Relaxed structures from a DFT study of these cases:
- the reaction O-H* + Hf(NMe2)4 → O-Hf(NMe2)3* + HNMe2 (Hf(NMe2)4 = tetrakis(dimethylamido)hafnium) at a full inhibitor layer of butylphosphonic acid (bound by BuPO3H2 + OH* → PC4H10O3* + H2O; 5.4 per nm²), less one molecule per cell, on amorphous Al2O3 with 7.2 OH per nm²
- tetrakis(dimethylamido)hafnium adsorbed on a full inhibitor layer of butylphosphonic acid (bound by BuPO3H2 + OH* → PC4H10O3* + H2O; 5.4 per nm²), less one molecule per cell, on amorphous Al2O3 with 7.2 OH per nm²
- the reaction [C4H9O3P]H* + Hf(NMe2)4 → [C4H9O3P]Hf(NMe2)3* + HNMe2 (Hf(NMe2)4 = tetrakis(dimethylamido)hafnium) at a full inhibitor layer of butylphosphonic acid (bound by BuPO3H2 + OH* → PC4H10O3* + H2O; 5.4 per nm²), less one molecule per cell, on amorphous Al2O3 with 7.2 OH per nm²
- the reaction O-H* + Hf(NMe2)4 → O-Hf(NMe2)3* + HNMe2 (Hf(NMe2)4 = tetrakis(dimethylamido)hafnium) at a full inhibitor layer of butylphosphonic acid (bound by BuPO3H2 + OH* → PC4H10O3* + H2O; 5.4 per nm²) on amorphous Al2O3 with 7.2 OH per nm²
- the reaction [C4H9O3P]H* + Hf(NMe2)4 → [C4H9O3P]Hf(NMe2)3* + HNMe2 (Hf(NMe2)4 = tetrakis(dimethylamido)hafnium) at a full inhibitor layer of butylphosphonic acid (bound by BuPO3H2 + OH* → PC4H10O3* + H2O; 5.4 per nm²) on amorphous Al2O3 with 7.2 OH per nm²
- tetrakis(dimethylamido)hafnium adsorbed on a full inhibitor layer of butylphosphonic acid (bound by BuPO3H2 + OH* → PC4H10O3* + H2O; 5.4 per nm²) on amorphous Al2O3 with 7.2 OH per nm²

They can include metastable forms and reference structures, such as a clean host or a free molecule. Learned potentials proposed many of the starting structures, and made any amorphous part.

A slab (Al36C26H76HfN3O71P5), relaxed in r2SCAN+rVV10 with the first 52 atoms held:
218
Lattice="10.3634 0 0 -0.0736 10.699 0 0 0 35" pbc="T T F"
H 0.559 4.656 6
H 9.607 0.713 6.199
H 5.632 10.403 6.731
O 0.467 5.129 6.829
O 9.748 10.666 6.761
H 9.216 6.821 7.071
O 5.081 10.394 7.52
H 5.85 3.325 7.611
H 1.074 0.032 7.696
O 8.667 6.339 7.703
O 9.895 2.857 7.856
O 7.309 9.059 7.923
O 7.394 1.112 8.008
O 5.21 2.731 8.013
O 2.407 3.369 8.13
Al 9.449 4.684 8.081
Al 1.776 5.05 8.104
O 2.843 6.349 8.106
Al 8.641 10.293 8.097
O 1.708 0.529 8.281
Al 1.059 2.227 8.485
Al 5.694 1.061 8.626
O 7.882 4.029 8.639
O 9.609 8.793 8.656
Al 8.473 2.212 8.85
Al 5.698 9.097 8.78
Al 8.071 7.672 8.858
O 3.776 9.044 9.201
Al 3.864 3.176 9.336
O 0.419 4.942 9.326
O 9.387 0.712 9.424
Al 3.141 7.388 9.432
O 4.031 1.361 9.509
O 6.329 7.542 9.528
Al 2.936 10.63 9.5
O 5.972 10.427 9.972
Al 6.879 4.149 10.114
O 0.801 2.328 10.245
O 5.134 4.168 10.174
Al 10.305 8.272 10.16
O 1.593 7.613 10.329
O 9.011 7.104 10.36
O 7.605 2.534 10.503
O 2.728 4.054 10.619
Al 0.226 0.58 10.739
O 4.096 6.629 10.674
Al 0.954 4.024 10.781
O 1.936 10.629 10.955
O 7.274 5.504 11.122
Al 5.875 6.843 11.183
O 9.971 9.604 11.252
Al 4.009 4.947 11.604
Al 8.9 5.91 11.691
Al 5.824 10.248 11.698
O 10.038 4.487 11.925
Al 8.191 1.967 12.088
Al 2.016 7.263 12.078
O 6.224 8.512 12.176
O 9.845 1.369 12.274
O 4.361 0.202 12.373
O 7.127 0.556 12.539
O 2.471 5.591 12.536
O 5.27 5.895 12.641
O 0.316 7.471 12.644
O 4.541 3.455 12.662
Al 2.49 10.38 12.655
Al 10.071 9.166 12.903
O 2.769 8.57 13.043
Al 4.061 1.833 13.157
O 7.655 3.215 13.268
O 2.377 1.486 13.361
O 8.678 5.931 13.456
O 0.862 10.291 13.453
Al 5.983 3.539 13.777
Al 9.608 4.373 13.821
Al 7.001 8.556 13.797
Al 0.59 1.327 13.889
O 8.726 8.624 13.852
Al 6.816 0.81 14.289
O 5.427 1.881 14.338
Al 2.266 5.26 14.272
Al 5.076 6.132 14.35
Al 9.903 6.995 14.308
O 10.089 2.794 14.492
O 0.582 5.467 14.473
O 3.399 6.589 14.686
O 6.191 9.878 14.704
O 6.293 7.311 14.812
Al 2.636 8.21 14.935
O 5.688 4.674 15.056
O 0.857 8.143 15.076
O 2.869 3.851 15.154
O 8.158 1.114 15.265
O 3.421 9.876 15.269
H 6.733 6.969 15.644
H 2.778 10.555 15.566
O 0.798 0.667 15.667
O 8.983 4.485 15.844
Al 8.75 2.651 15.914
O 9.214 6.972 15.977
H 0.545 8.285 15.979
Al 5.063 9.865 16.047
H 8.555 10.58 16.237
O 3.096 1.697 16.448
P 3.167 3.263 16.548
O 7.122 3.116 16.732
P 8.674 5.751 16.693
H 3.999 1.355 16.76
O 7.17 5.949 16.832
O 2.769 7.829 16.808
H 6.572 2.33 16.87
O 9.201 10.204 16.916
P 0.033 0.614 16.976
O 5.347 0.613 16.996
Al 5.906 4.631 17.009
O 4.538 3.479 17.116
O 4.602 6.058 17.058
O 5.147 8.49 17.083
O 9.749 1.98 17.283
H 0.973 3.568 17.389
P 4.087 7.414 17.483
H 2.037 4.965 17.623
C 1.972 3.873 17.708
H 5.591 0.48 17.918
H 1.212 9.692 18.1
H 2.039 0.574 18.205
H 0.113 5.573 18.175
C 1.085 0.053 18.305
C 9.402 5.698 18.312
H 9.126 7.838 18.299
H 7.14 9.237 18.515
O 6.168 4.658 18.846
H 9.025 4.832 18.861
C 9.102 7.025 19.03
C 2.29 3.425 19.137
H 2.321 2.331 19.183
H 4.77 9.86 19.187
C 3.892 7.466 19.263
H 7.209 0.058 19.425
H 3.287 3.767 19.42
H 8.087 6.979 19.427
H 6.022 7.333 19.496
H 3.08 8.154 19.511
C 6.912 9.689 19.482
H 3.589 6.462 19.58
C 0.511 0.225 19.712
H 7.767 2.479 19.68
H 0.742 7.186 19.798
H 9.853 10.382 19.786
H 0.273 1.278 19.891
H 0.271 3.634 19.857
C 5.474 9.395 19.888
C 5.196 7.883 19.953
H 1.291 5.031 20.141
H 6.18 1.884 20.175
C 1.282 3.936 20.156
C 10.081 7.355 20.154
H 7.603 9.26 20.211
P 6.23 4.24 20.296
C 6.976 2.595 20.428
H 10.011 8.427 20.355
H 1.746 9.414 20.5
H 2.392 0.351 20.748
C 1.418 10.423 20.77
H 5.255 9.853 20.857
O 4.87 4.182 21.019
H 5.153 7.551 20.991
O 7.022 5.195 21.216
H 9.773 5.53 21.294
C 9.826 6.607 21.451
H 8.479 0.448 21.562
H 1.561 2.357 21.606
C 1.579 3.447 21.563
C 7.498 2.343 21.847
H 2.57 3.764 21.886
H 8.867 6.899 21.881
H 8.429 2.901 21.981
H 6.8 0.321 22.054
C 7.723 0.885 22.222
H 0.247 6.806 22.185
H 2.645 7.455 22.156
H -0.004 9.699 22.24
C 0.838 10.394 22.176
H 4.392 2.194 22.314
H 0.845 3.822 22.281
H 0.547 0.678 22.479
H 6.794 2.756 22.585
H 4.539 8.891 22.726
H 2.616 5.788 22.767
Hf 5.569 5.161 22.855
H 1.586 10.076 22.905
C 2.97 6.798 22.983
H 8.695 4.679 23.132
N 4.408 6.82 23.142
C 4.256 2.301 23.392
C 4.876 8.15 23.469
H 5.968 8.182 23.509
H 3.216 2.023 23.629
C 8.15 0.742 23.676
N 4.545 3.653 23.812
H 9.064 1.306 23.876
H 4.902 1.564 23.901
H 2.452 7.147 23.89
H 8.263 10.398 23.941
C 8.468 5.088 24.115
N 7.106 5.57 24.164
H 7.376 1.127 24.345
H 9.19 5.895 24.314
H 4.491 8.487 24.444
H 8.651 4.303 24.868
C 4.283 3.804 25.231
C 6.853 6.194 25.45
H 3.238 3.554 25.47
H 5.837 6.59 25.507
H 4.454 4.832 25.557
H 7.544 7.035 25.621
H 4.923 3.15 25.845
H 6.988 5.491 26.286
